Relaxed point defects in Bi7Ta3O18 (C2/m)

Each is one defect in a periodic cell, named by the atoms that it adds and removes. Nearby atoms may have rearranged, and its site needn't be the most stable one. Unless it was free, the lattice is the bulk crystal's, which may come from another functional.

Ru in place of one Bi atom (Bi27O72RuTa12, charge -1), loosely relaxed in r2SCAN:
112
Lattice="0.4301 -7.6121 -6.6462 0.4301 7.6121 -6.6462 16.145 -3.8061 0.0061" pbc="T T T"
Ta 8.931 -1.895 -13.271
O 10.785 -2.264 -12.7
Bi 2.491 -0.042 -12.35
O 4.594 0.008 -12.228
Bi 12.177 -3.844 -12.057
O 8.389 -1.515 -11.403
O 3.104 -2.207 -11.197
Bi 5.459 -1.803 -11.007
O 12.987 -1.609 -10.92
Ta 15.027 -5.716 -10.712
Ta 15.054 -1.892 -10.723
O 14.64 -3.801 -10.367
Bi 8.759 -3.84 -10.162
O 6.525 -3.822 -10.131
O 16.787 -5.643 -10.016
O 11.302 -3.807 -9.987
O 0.662 1.842 -10.026
O 2.586 -0.007 -9.767
O 6.223 0.004 -9.849
Bi 8.581 0.01 -9.758
O 10.911 -0.004 -9.849
Ta 2.459 -1.868 -9.196
Ta 2.473 1.854 -9.172
O 4.471 -5.422 -9.055
Bi 12.029 -5.674 -8.857
O 2.282 -3.793 -8.879
O 4.459 -1.871 -8.943
Bi 12.086 -1.894 -8.895
O 4.465 1.813 -8.912
Bi 12.014 1.898 -8.861
O 2.272 3.763 -8.768
O 14.381 -6.001 -8.738
O 14.384 -1.594 -8.745
O 14.345 1.6 -8.737
O 8.952 -5.338 -8.533
O 8.707 -2.256 -8.505
O 8.927 2.255 -8.519
Bi 5.731 -3.852 -7.909
Ru 5.348 -0.003 -7.93
Bi 5.718 3.935 -7.913
O 12.899 -3.819 -7.716
Bi 15.001 -3.81 -7.58
O 2.174 -6.083 -7.377
O 1.999 -1.534 -7.383
O 1.98 1.469 -7.376
O 2.098 6.025 -7.323
Bi 14.813 -7.612 -7.217
O 6.595 -6.044 -7.235
Bi 14.786 0.023 -7.211
O 12.745 -7.6 -7.107
O 12.711 0.006 -7.138
O 6.611 1.407 -7.107
O 8.969 -7.605 -6.909
O 6.422 -1.555 -6.929
O 8.997 -0.025 -6.827
Ta 8.453 -5.694 -6.61
Ta 8.421 -1.889 -6.633
Ta 8.358 1.889 -6.637
O 7.868 -3.816 -6.355
O 7.946 3.808 -6.362
O 4.313 -3.769 -6.207
O 4.277 3.792 -6.163
O 10.341 -5.342 -6.084
O 10.386 2.192 -6.089
Bi 2.208 3.869 -6.063
O 14.877 -9.881 -5.953
Bi 2.252 -3.82 -5.98
O 10.21 -2.296 -5.964
O 4.308 -0.008 -5.968
O 14.82 2.273 -5.953
O 14.891 -5.304 -5.917
O 14.824 -2.291 -5.936
Bi 2.184 -0.027 -5.729
Bi 11.293 -7.599 -5.354
Bi 11.732 -3.79 -5.386
Bi 11.206 0.077 -5.397
Bi 5.428 -1.748 -4.829
O 7.977 -6.08 -4.734
O 7.767 -1.536 -4.682
O 8.021 1.606 -4.664
Bi 5.012 1.95 -4.552
O 2.682 2.134 -4.591
O 14.785 -7.596 -4.532
O 2.721 -5.335 -4.482
O 2.577 -2.21 -4.535
O 14.787 -0.007 -4.531
O 12.538 -5.961 -4.28
Bi 5.028 -5.735 -4.331
O 12.529 1.612 -4.254
O 12.548 -1.636 -4.236
Ta 14.608 -5.707 -4.054
Ta 14.575 -1.895 -4.071
O 14.195 -3.803 -3.681
O 6.125 -3.812 -3.406
Bi 8.358 -3.807 -3.447
O 5.66 0.039 -3.395
O 16.337 -5.599 -3.254
O 10.877 -3.805 -3.338
O 10.375 0.01 -3.252
O 0.233 1.768 -3.348
Bi 8.17 0.064 -3.054
O 2.425 -0.024 -2.885
Ta 2.073 -1.947 -2.604
Ta 2.023 1.915 -2.593
O 3.989 -2.191 -2.217
Bi 11.577 -1.91 -2.232
O 13.972 -1.598 -2.076
O 8.594 -2.27 -1.871
Bi 4.757 -0.01 -1.352
O 12.438 -3.779 -1.063
Bi 14.535 -3.793 -0.97
O 6.181 -1.598 -0.624

Ru in place of one Bi atom (Bi27O72RuTa12, charge +1, atomic moments summing to 1.9 μB), loosely relaxed in r2SCAN:
112
Lattice="0.4301 -7.6121 -6.6462 0.4301 7.6121 -6.6462 16.145 -3.8061 0.0061" pbc="T T T"
Ta 8.883 -1.906 -13.233
O 10.708 -2.289 -12.675
Bi 2.534 0.002 -12.377
O 4.641 -0.005 -12.129
Bi 12.136 -3.84 -12.042
O 8.325 -1.523 -11.379
O 3.158 -2.242 -11.112
O 12.982 -1.653 -10.982
Bi 5.459 -1.841 -10.937
Ta 15.016 -5.732 -10.77
Ta 15.04 -1.888 -10.776
O 14.682 -3.809 -10.443
O 6.538 -3.877 -10.106
Bi 8.77 -3.831 -10.105
O 16.759 -5.757 -10
O 11.338 -3.813 -9.99
O 16.768 -1.858 -9.993
O 11 0.013 -9.869
O 2.413 -0.002 -9.776
Bi 8.651 -0.001 -9.759
O 6.337 -0.002 -9.651
Ta 2.397 -1.858 -9.187
Ta 2.411 1.851 -9.181
O 4.524 -5.477 -9.037
Bi 12.076 -5.683 -8.869
Bi 12.103 -1.894 -8.883
O 4.418 -1.605 -8.87
O 4.422 1.606 -8.876
Bi 12.122 1.894 -8.892
O 14.367 -6.002 -8.785
O 2.41 -3.784 -8.802
O 14.361 -1.61 -8.794
O 14.394 1.593 -8.791
O 2.414 3.778 -8.804
O 8.9 -5.35 -8.513
O 8.732 -2.26 -8.498
O 8.724 2.251 -8.497
Bi 5.733 -3.993 -7.863
Ru 5.381 -0.003 -7.894
Bi 5.734 3.99 -7.861
O 12.911 -3.838 -7.719
Bi 15.02 -3.809 -7.615
O 2.257 -6.079 -7.374
O 1.942 -1.515 -7.38
O 1.951 1.509 -7.377
O 2.259 6.076 -7.373
Bi 14.853 -7.596 -7.254
O 6.523 -5.994 -7.198
O 12.758 -0.007 -7.164
Bi 14.831 -0.014 -7.233
O 12.787 -7.598 -7.119
O 6.439 -1.434 -7.021
O 6.433 1.42 -7.03
O 8.888 -7.614 -6.914
O 8.912 -0.004 -6.827
Ta 8.459 -5.708 -6.589
Ta 8.377 -1.9 -6.613
Ta 8.375 1.89 -6.612
O 7.838 -3.807 -6.368
O 7.833 3.8 -6.373
O 4.388 -3.912 -6.085
O 4.307 -0.015 -6.082
O 4.387 3.911 -6.081
O 14.943 -9.875 -5.992
O 10.285 -5.33 -6.027
O 14.941 -5.317 -5.969
Bi 2.304 -3.856 -5.997
O 14.88 -2.287 -5.976
O 10.212 -2.243 -5.984
O 10.203 2.236 -5.979
O 14.886 2.26 -5.999
Bi 2.303 3.846 -5.996
Bi 2.194 -0.01 -5.748
Bi 11.343 -7.601 -5.365
Bi 11.723 -3.775 -5.387
Bi 11.247 -0.012 -5.391
O 7.898 -6.094 -4.733
O 7.767 -1.597 -4.673
O 7.754 1.589 -4.678
O 14.756 -7.595 -4.607
O 2.696 -2.182 -4.587
Bi 5.271 -1.883 -4.613
O 14.769 -0.017 -4.623
Bi 5.276 1.875 -4.602
O 2.687 2.178 -4.586
O 2.731 -5.381 -4.471
O 12.57 -5.946 -4.329
Bi 5.039 -5.775 -4.292
O 12.553 -1.634 -4.296
O 12.535 1.617 -4.301
Ta 14.65 -5.709 -4.109
Ta 14.625 -1.896 -4.101
O 14.234 -3.804 -3.75
Bi 8.34 -3.787 -3.457
O 6.106 -3.749 -3.458
O 10.902 -3.796 -3.336
O 0.259 -1.834 -3.329
O 5.674 -0.003 -3.34
O 10.375 -0.021 -3.311
O 0.249 1.836 -3.332
Bi 8.179 -0.012 -3.06
O 2.436 -0.002 -2.939
Ta 2.098 -1.937 -2.624
Ta 2.088 1.933 -2.632
O 4.095 -2.136 -2.386
Bi 11.654 -1.922 -2.238
O 13.968 -1.589 -2.136
O 8.461 -2.261 -1.869
Bi 4.703 0.001 -1.325
O 12.495 -3.773 -1.078
Bi 14.586 -3.797 -0.975
O 6.09 -1.62 -0.549

Ru in place of one Bi atom (Bi27O72RuTa12, charge +3), loosely relaxed in r2SCAN:
112
Lattice="0.4301 -7.6121 -6.6462 0.4301 7.6121 -6.6462 16.145 -3.8061 0.0061" pbc="T T T"
Ta 8.922 -1.889 -13.226
O 10.668 -2.342 -12.591
Bi 2.425 0.109 -12.436
O 4.592 0.219 -12.111
Bi 12.191 -3.842 -11.911
O 8.269 -1.498 -11.371
O 3.174 -2.215 -11.239
Bi 5.593 -1.948 -11.121
O 12.976 -1.614 -10.904
Ru 4.983 1.577 -10.808
Ta 14.962 -5.73 -10.681
Ta 14.95 -1.897 -10.71
O 14.564 -3.818 -10.316
O 6.581 -3.82 -10.159
Bi 8.856 -3.735 -10.164
O 0.723 -1.69 -10.095
O 6 0.188 -9.986
O 11.288 -3.741 -9.898
O 16.782 -2.139 -9.948
Bi 8.661 0.043 -9.771
O 10.821 -0.049 -9.753
O 2.9 0.019 -9.574
Ta 2.451 -1.854 -9.35
Ta 2.333 1.923 -9.183
O 4.558 -2.172 -9.065
O 4.462 2.103 -9.055
O 4.457 -5.402 -8.929
O 2.185 3.82 -8.852
O 2.198 -3.761 -8.809
Bi 12.083 1.886 -8.814
O 14.529 -6.009 -8.714
Bi 12.044 -1.885 -8.69
O 14.381 -1.622 -8.687
O 14.381 1.607 -8.698
Bi 11.608 -5.621 -8.6
O 9.259 -5.339 -8.594
O 8.733 -2.207 -8.59
O 8.756 2.256 -8.476
Bi 5.688 -3.788 -7.969
Bi 5.192 -0.062 -7.765
Bi 5.843 3.959 -7.824
O 12.856 -3.785 -7.552
Bi 14.958 -3.846 -7.618
O 2.11 -6.056 -7.397
O 6.828 -6.115 -7.379
O 2.1 -1.526 -7.407
O 2.269 6.174 -7.374
O 2.217 1.536 -7.335
Bi 14.766 -7.584 -7.23
Bi 14.826 0.004 -7.163
O 12.672 -7.694 -7.123
O 12.731 0.054 -7.102
O 9.031 -7.669 -6.953
O 6.573 -1.542 -6.88
O 8.904 0.028 -6.914
O 6.407 1.591 -6.899
Ta 8.577 -5.703 -6.665
Ta 8.547 -1.903 -6.635
Ta 8.441 1.905 -6.598
O 10.629 -5.431 -6.412
O 4.19 -3.402 -6.381
O 10.515 -2.262 -6.444
O 7.789 3.809 -6.353
O 8.146 -3.834 -6.341
Bi 2.148 -3.517 -6.336
O 4.476 3.87 -6.207
Bi 2.337 3.822 -6.062
O 14.837 -9.926 -5.895
O 14.847 -5.359 -5.907
O 14.896 -2.29 -5.908
O 10.186 2.293 -5.874
O 14.879 2.266 -5.927
O 4.164 -0.103 -5.609
Bi 2.033 0.109 -5.58
Bi 11.778 -3.761 -5.415
Bi 11.281 -7.608 -5.293
Bi 11.325 0.034 -5.271
O 8.48 -6.067 -4.768
O 5.66 -4.91 -4.682
O 8.422 -1.628 -4.672
O 7.768 1.526 -4.658
O 2.609 -2.12 -4.603
Bi 4.856 -1.935 -4.611
Bi 5.505 1.813 -4.596
O 2.571 2.224 -4.597
O 2.738 -5.48 -4.516
O 14.825 -0.01 -4.47
O 14.85 -7.617 -4.397
O 12.529 -1.616 -4.256
O 12.568 1.624 -4.346
O 12.54 -6.028 -4.22
Ta 14.633 -1.917 -4.053
Ta 14.606 -5.708 -4.041
O 14.128 -3.811 -3.696
Bi 8.43 -3.815 -3.476
O 10.561 -3.856 -3.418
O 0.235 -1.682 -3.304
O 5.741 -0.079 -3.316
O 0.228 1.711 -3.305
Bi 8.245 -0.109 -3.058
O 10.471 0.041 -3.109
O 2.451 0.036 -2.994
Ta 2.037 -1.872 -2.578
Ta 2.076 1.957 -2.607
O 4.027 -2.208 -2.421
Bi 11.672 -1.822 -2.151
O 13.926 -1.573 -2.085
O 8.343 -2.292 -1.86
Bi 4.836 0.068 -1.335
O 12.421 -3.818 -1.079
Bi 14.528 -3.842 -0.915
O 6.031 -1.629 -0.436

Ru in place of one Bi atom (Bi27O72RuTa12, charge -3), loosely relaxed in r2SCAN:
112
Lattice="0.4301 -7.6121 -6.6462 0.4301 7.6121 -6.6462 16.145 -3.8061 0.0061" pbc="T T T"
Ta 8.916 -1.895 -13.218
O 10.873 -2.236 -12.872
Bi 2.472 -0.072 -12.419
Bi 12.195 -3.808 -12.073
Bi 5.352 -1.966 -11.331
O 8.635 -1.552 -11.287
O 3.134 -1.918 -11.183
O 13.047 -1.575 -10.934
Ta 15.076 -1.901 -10.781
Ta 15.094 -5.713 -10.698
O 14.578 -3.805 -10.374
O 6.504 -3.867 -10.216
Bi 8.734 -3.799 -10.179
O 11.239 -3.936 -10.065
O 0.731 -1.509 -10.079
O 6.267 0.121 -10.013
O 0.658 1.642 -10.008
O 10.9 0.047 -9.9
Bi 8.621 -0.018 -9.715
O 3.011 0.037 -9.323
Ta 2.471 -1.921 -9.249
Ta 2.476 1.886 -9.242
O 4.457 -5.344 -9.008
O 2.083 -3.808 -9.044
O 4.442 -2.256 -8.961
Bi 12.102 -5.688 -8.924
Bi 12.109 -1.817 -8.789
Bi 12.092 1.818 -8.794
O 2.101 3.802 -8.826
O 14.438 -5.949 -8.736
O 14.394 -1.559 -8.693
O 14.398 1.575 -8.693
O 4.327 2.185 -8.556
O 8.703 -5.284 -8.453
O 8.512 -2.242 -8.491
O 8.716 2.3 -8.482
Bi 5.718 -3.816 -8.051
Bi 5.231 0.075 -7.969
Bi 5.683 3.803 -7.876
O 12.927 -3.705 -7.667
Bi 15.028 -3.533 -7.638
O 2.138 -5.976 -7.372
O 2.032 -1.602 -7.4
O 12.46 0.009 -7.378
O 1.687 1.531 -7.413
O 1.729 6.077 -7.41
Bi 14.888 -7.581 -7.309
Ru 14.733 0.011 -7.299
O 12.833 -7.586 -7.103
O 8.95 -7.59 -6.862
O 6.501 -6.005 -6.894
O 8.951 -0.001 -6.902
O 6.545 1.569 -6.864
O 6.497 -1.56 -6.654
Bi 1.07 3.797 -6.72
Ta 8.517 -5.686 -6.597
Ta 8.492 -1.917 -6.573
Ta 8.486 1.903 -6.593
O 4.289 -3.793 -6.272
O 10.463 -2.249 -6.335
O 10.487 2.202 -6.276
O 8.091 -3.793 -6.169
O 8.098 3.811 -6.179
O 10.356 -5.375 -6.013
Bi 2.232 -3.873 -5.98
O 14.871 -1.965 -5.968
O 14.856 1.978 -5.982
O 4.591 3.811 -5.983
O 14.95 -9.963 -5.933
O 4.143 -7.677 -5.93
O 14.926 -5.249 -5.934
O 4.061 -0.013 -5.925
Bi 1.962 0.054 -5.793
Bi 11.352 -7.621 -5.363
Bi 11.773 -3.765 -5.381
Bi 11.296 0.027 -5.434
Bi 5.503 -5.779 -4.79
Bi 5.149 -1.89 -4.77
O 7.859 -6.046 -4.672
Bi 4.913 1.992 -4.678
O 8.35 -1.55 -4.617
O 8.281 1.578 -4.637
O 14.924 -7.607 -4.526
O 2.666 -2.244 -4.468
O 2.675 1.921 -4.547
O 2.657 -5.384 -4.449
O 12.617 -6.028 -4.285
O 12.613 -1.581 -4.3
O 12.618 1.567 -4.302
Ta 14.633 -5.706 -4.133
Ta 14.643 -1.88 -4.04
O 15.038 0.007 -4.026
O 6.093 -3.783 -3.701
O 14.152 -3.798 -3.719
Bi 8.358 -3.76 -3.467
O 10.826 -3.636 -3.398
O 0.236 -1.645 -3.377
O 5.881 -0.206 -3.42
O 0.279 1.515 -3.38
Bi 8.234 -0.001 -3.093
O 10.549 0.026 -3.097
O 2.571 -0.041 -2.693
Ta 2.028 -1.895 -2.593
Ta 2.039 1.916 -2.628
Bi 11.668 -1.891 -2.219
O 13.996 -1.621 -2.081
O 3.913 -2.212 -1.996
O 8.281 -2.258 -1.836
Bi 4.818 -0.09 -1.381
Bi 14.6 -4.056 -0.992
O 12.505 -3.856 -1.018
O 6.104 -1.563 -0.229

Ru in place of one Bi atom (Bi27O72RuTa12, charge -2, atomic moments summing to 1 μB), loosely relaxed in r2SCAN:
112
Lattice="0.4301 -7.6121 -6.6462 0.4301 7.6121 -6.6462 16.145 -3.8061 0.0061" pbc="T T T"
Ta 8.897 -1.89 -13.243
O 10.779 -2.29 -12.75
Bi 2.475 -0.05 -12.348
O 4.579 0.026 -12.31
Bi 12.225 -3.765 -11.993
O 8.436 -1.567 -11.351
O 3.006 -2.185 -11.237
Bi 5.396 -1.987 -11.039
O 13.004 -1.599 -10.9
Ta 15.022 -5.706 -10.687
Ta 15.052 -1.896 -10.7
O 14.596 -3.794 -10.334
O 6.568 -3.814 -10.118
Bi 8.754 -3.781 -10.104
O 16.791 -5.515 -10.013
O 0.673 1.719 -9.968
O 11.319 -3.76 -9.948
O 6.122 -0.172 -9.934
Bi 8.447 -0.005 -9.753
O 10.846 0.079 -9.849
O 2.788 -0.036 -9.602
Ta 2.429 -1.93 -9.188
Ta 2.469 1.836 -9.161
O 4.369 -2.322 -9.05
Bi 12.008 -5.675 -8.87
O 2.053 -3.828 -8.856
Bi 11.724 1.954 -8.858
O 4.358 -5.399 -8.818
Bi 12.086 -1.868 -8.801
O 4.5 1.969 -8.787
O 2.221 3.772 -8.83
O 14.411 -5.978 -8.696
O 14.4 -1.563 -8.715
O 14.542 1.612 -8.702
O 8.971 -5.274 -8.463
O 8.658 -2.225 -8.53
O 9.527 2.374 -8.461
Bi 5.651 -3.885 -7.993
O 7.134 1.592 -7.98
Bi 5.699 3.855 -7.94
O 12.914 -3.738 -7.684
Bi 15.008 -3.819 -7.561
O 1.964 -1.55 -7.381
Ru 5.542 0.483 -7.424
O 2.069 6.093 -7.385
O 2.053 -6.059 -7.317
O 6.6 -6.024 -7.262
O 1.982 1.503 -7.342
Bi 14.807 -7.582 -7.192
Bi 14.805 0.051 -7.202
O 12.735 -7.6 -7.103
O 12.722 0.008 -7.099
O 8.947 -7.592 -6.864
O 9.161 0.013 -6.841
O 6.657 -1.154 -6.736
Ta 8.61 1.921 -6.714
Ta 8.445 -5.678 -6.591
Ta 8.433 -1.85 -6.609
O 7.987 3.794 -6.424
O 8 -3.754 -6.253
O 10.471 -2.246 -6.307
O 4.259 -3.808 -6.201
O 4.233 3.791 -6.201
O 10.312 -5.383 -5.955
Bi 2.204 -3.945 -6.018
Bi 2.174 3.762 -6.011
O 14.872 -9.893 -5.91
O 14.837 -5.326 -5.919
O 14.888 -2.311 -5.881
O 4.129 -0.115 -5.944
O 10.399 2.232 -5.932
O 14.801 2.273 -5.927
Bi 2.028 -0.034 -5.722
Bi 11.758 -3.77 -5.427
Bi 11.259 -0.037 -5.369
Bi 11.279 -7.575 -5.316
Bi 5.413 1.625 -4.958
O 7.81 1.523 -4.888
O 7.803 -6.083 -4.738
O 2.648 -2.204 -4.568
Bi 4.961 -2.019 -4.571
O 8.399 -1.611 -4.594
O 14.86 -7.607 -4.473
O 2.707 -5.402 -4.451
O 2.481 2.173 -4.541
O 14.835 -0.009 -4.425
O 12.564 -6.031 -4.257
Bi 5.063 -5.924 -4.283
O 12.539 -1.646 -4.244
O 12.558 1.617 -4.208
Ta 14.545 -5.717 -4.025
Ta 14.605 -1.914 -4.033
O 14.126 -3.821 -3.657
Bi 8.378 -3.705 -3.507
O 10.83 -3.75 -3.394
O 6.097 -3.722 -3.447
O 0.263 -1.708 -3.408
O 5.735 -0.122 -3.44
O 16.3 -2.18 -3.224
O 10.43 0.109 -3.161
Bi 8.216 -0.04 -3.066
O 2.467 -0.012 -2.885
Ta 1.989 -1.936 -2.589
Ta 2.031 1.906 -2.589
O 4.008 -2.224 -2.368
Bi 11.629 -1.89 -2.169
O 13.915 -1.579 -2.061
O 8.491 -2.159 -1.908
Bi 4.783 0.011 -1.365
Bi 14.512 -3.824 -0.973
O 12.41 -3.738 -1.028
O 6.151 -1.577 -0.515

Ru in place of one Bi atom (Bi27O72RuTa12, atomic moments summing to 1 μB), loosely relaxed in r2SCAN:
112
Lattice="0.4301 -7.6121 -6.6462 0.4301 7.6121 -6.6462 16.145 -3.8061 0.0061" pbc="T T T"
Ta 8.909 -1.91 -13.242
O 10.756 -2.278 -12.702
Bi 2.502 -0.001 -12.389
O 4.608 -0.005 -12.198
Bi 12.158 -3.838 -12.034
O 8.377 -1.525 -11.377
O 3.162 -2.274 -11.121
Bi 5.469 -1.838 -10.967
O 12.987 -1.645 -10.963
Ta 15.049 -1.891 -10.755
Ta 15.024 -5.727 -10.747
O 14.66 -3.808 -10.422
O 6.534 -3.847 -10.121
Bi 8.745 -3.834 -10.125
O 16.769 -5.705 -10.003
O 11.337 -3.807 -9.985
O 16.78 -1.913 -9.995
O 10.984 0.006 -9.856
O 2.465 -0.004 -9.778
O 6.313 -0.006 -9.777
Bi 8.616 -0.002 -9.766
Ta 2.431 -1.861 -9.195
Ta 2.447 1.851 -9.189
Bi 12.061 -5.677 -8.869
O 4.454 -5.458 -8.922
Bi 12.103 -1.894 -8.888
O 4.451 -1.65 -8.909
O 4.458 1.641 -8.91
Bi 12.112 1.892 -8.894
O 14.372 -6.005 -8.771
O 2.336 -3.78 -8.825
O 14.372 -1.603 -8.778
O 14.39 1.596 -8.778
O 2.346 3.772 -8.827
O 8.93 -5.332 -8.505
O 8.686 -2.256 -8.489
O 8.685 2.253 -8.488
Bi 5.737 -4.001 -7.914
Ru 5.366 -0.006 -7.915
Bi 5.744 3.999 -7.909
O 12.915 -3.836 -7.716
Bi 15.02 -3.808 -7.608
O 2.133 -6.081 -7.369
O 2.004 -1.513 -7.376
O 2.013 1.505 -7.373
O 2.137 6.071 -7.366
Bi 14.846 -7.606 -7.244
O 6.567 -5.999 -7.219
O 12.758 0 -7.152
Bi 14.833 -0.002 -7.218
O 12.777 -7.603 -7.115
O 8.929 -7.613 -6.906
O 6.432 -1.441 -6.913
O 6.433 1.432 -6.914
O 8.923 -0.003 -6.807
Ta 8.479 -5.703 -6.597
Ta 8.392 -1.902 -6.614
Ta 8.391 1.895 -6.615
O 7.886 -3.808 -6.32
O 7.886 3.805 -6.324
O 4.353 -3.801 -6.165
O 4.352 3.794 -6.166
O 14.918 -9.88 -5.979
O 10.326 -5.339 -6.046
O 14.931 -5.32 -5.964
Bi 2.285 -3.807 -5.98
O 14.87 -2.282 -5.97
O 10.236 -2.244 -5.998
O 4.299 -0.007 -5.999
O 10.235 2.237 -5.994
O 14.864 2.263 -5.984
Bi 2.284 3.795 -5.982
Bi 2.185 -0.008 -5.709
Bi 11.325 -7.604 -5.362
Bi 11.737 -3.776 -5.382
Bi 11.242 -0.006 -5.379
Bi 5.329 -1.839 -4.792
Bi 5.337 1.829 -4.791
O 7.939 -6.092 -4.731
O 14.775 -7.598 -4.583
O 2.677 -2.16 -4.565
O 7.801 -1.603 -4.646
O 14.777 -0.014 -4.596
O 7.797 1.6 -4.646
O 2.667 2.152 -4.565
O 2.737 -5.351 -4.477
O 12.568 -5.958 -4.317
Bi 5.049 -5.784 -4.322
O 12.544 -1.624 -4.281
O 12.534 1.612 -4.283
Ta 14.645 -5.707 -4.1
Ta 14.618 -1.898 -4.089
O 14.204 -3.804 -3.751
O 6.102 -3.776 -3.473
Bi 8.315 -3.784 -3.479
O 5.676 -0.003 -3.405
O 10.901 -3.803 -3.337
O 0.243 -1.798 -3.333
O 10.363 -0.011 -3.295
O 0.229 1.8 -3.337
Bi 8.163 -0.008 -3.043
O 2.448 -0.003 -2.9
Ta 2.086 -1.938 -2.593
Ta 2.074 1.931 -2.601
O 4.032 -2.155 -2.274
Bi 11.63 -1.93 -2.233
O 13.959 -1.596 -2.122
O 8.495 -2.277 -1.864
Bi 4.726 0.002 -1.38
O 12.484 -3.776 -1.074
Bi 14.58 -3.797 -0.968
O 6.137 -1.613 -0.569

Ru in place of one Bi atom (Bi27O72RuTa12, charge +2, atomic moments summing to 2.8 μB), loosely relaxed in r2SCAN:
112
Lattice="0.4301 -7.6121 -6.6462 0.4301 7.6121 -6.6462 16.145 -3.8061 0.0061" pbc="T T T"
Ta 8.879 -1.905 -13.237
O 10.699 -2.294 -12.689
Bi 2.54 0 -12.384
O 4.647 -0.004 -12.095
Bi 12.15 -3.815 -12.034
O 8.322 -1.525 -11.385
O 3.157 -2.238 -11.099
O 12.974 -1.652 -10.983
Bi 5.433 -1.855 -10.935
Ta 15.01 -5.733 -10.777
Ta 15.031 -1.884 -10.78
O 14.682 -3.808 -10.446
O 6.533 -3.898 -10.095
Bi 8.782 -3.826 -10.099
O 16.752 -5.782 -10
O 11.329 -3.809 -9.989
O 16.762 -1.832 -9.997
O 10.979 0.016 -9.875
O 2.376 -0.004 -9.764
Bi 8.676 0.002 -9.77
O 6.332 -0.005 -9.598
Ta 2.372 -1.86 -9.18
Ta 2.384 1.849 -9.173
O 4.544 -5.486 -9.062
Bi 12.07 -5.685 -8.863
Bi 12.098 -1.897 -8.872
Bi 12.12 1.895 -8.879
O 14.358 -5.995 -8.787
O 2.44 -3.789 -8.787
O 4.39 -1.57 -8.845
O 14.356 -1.614 -8.796
O 4.394 1.563 -8.846
O 14.392 1.591 -8.794
O 2.447 3.781 -8.79
O 8.888 -5.362 -8.525
O 8.751 -2.256 -8.507
O 8.741 2.251 -8.506
Ru 5.404 -0.007 -7.896
Bi 5.73 -3.993 -7.843
Bi 5.735 3.989 -7.838
O 12.903 -3.831 -7.713
Bi 15.018 -3.81 -7.617
O 2.289 -6.084 -7.373
O 1.896 -1.526 -7.376
O 1.9 1.518 -7.373
O 2.295 6.079 -7.374
Bi 14.856 -7.59 -7.258
O 6.504 -5.982 -7.188
O 12.772 -0.01 -7.159
Bi 14.847 -0.02 -7.238
O 12.786 -7.594 -7.124
O 6.465 -1.381 -7.111
O 6.461 1.372 -7.108
O 8.864 -7.612 -6.928
O 8.928 -0.003 -6.84
Ta 8.456 -5.705 -6.595
Ta 8.432 -1.903 -6.608
Ta 8.424 1.895 -6.607
O 7.822 -3.797 -6.402
O 7.818 3.794 -6.405
O 4.28 -0.007 -6.203
O 14.938 -9.874 -5.993
O 10.279 -5.325 -6.037
O 14.934 -5.314 -5.965
O 4.408 -3.969 -6.038
Bi 2.315 -3.867 -5.998
O 10.225 -2.258 -5.992
O 14.886 -2.29 -5.972
O 10.216 2.25 -5.986
O 14.894 2.26 -5.999
Bi 2.314 3.852 -5.996
O 4.407 3.958 -6.039
Bi 2.187 -0.011 -5.773
Bi 11.34 -7.597 -5.369
Bi 11.744 -3.801 -5.374
Bi 11.285 -0.013 -5.378
O 7.895 -6.086 -4.739
O 7.758 -1.591 -4.713
O 7.746 1.589 -4.714
O 14.744 -7.592 -4.611
O 2.7 -2.189 -4.59
O 14.759 -0.02 -4.625
O 2.689 2.182 -4.588
O 2.731 -5.387 -4.455
Bi 5.253 -1.909 -4.521
Bi 5.264 1.897 -4.521
O 12.563 -5.945 -4.33
Bi 5.01 -5.763 -4.29
O 12.552 -1.64 -4.3
O 12.533 1.621 -4.307
Ta 14.648 -5.711 -4.107
Ta 14.625 -1.896 -4.102
O 14.23 -3.805 -3.749
Bi 8.355 -3.791 -3.45
O 6.1 -3.724 -3.451
O 10.893 -3.8 -3.332
O 0.263 -1.841 -3.324
O 5.684 -0.004 -3.311
O 10.391 -0.023 -3.303
O 0.251 1.839 -3.322
Bi 8.191 -0.014 -3.074
O 2.44 -0.003 -2.948
Ta 2.093 -1.935 -2.63
Ta 2.082 1.929 -2.638
O 4.117 -2.129 -2.416
Bi 11.652 -1.918 -2.233
O 13.963 -1.589 -2.137
O 8.443 -2.244 -1.884
Bi 4.696 0.002 -1.307
O 12.495 -3.779 -1.073
Bi 14.589 -3.796 -0.975
O 6.069 -1.631 -0.537
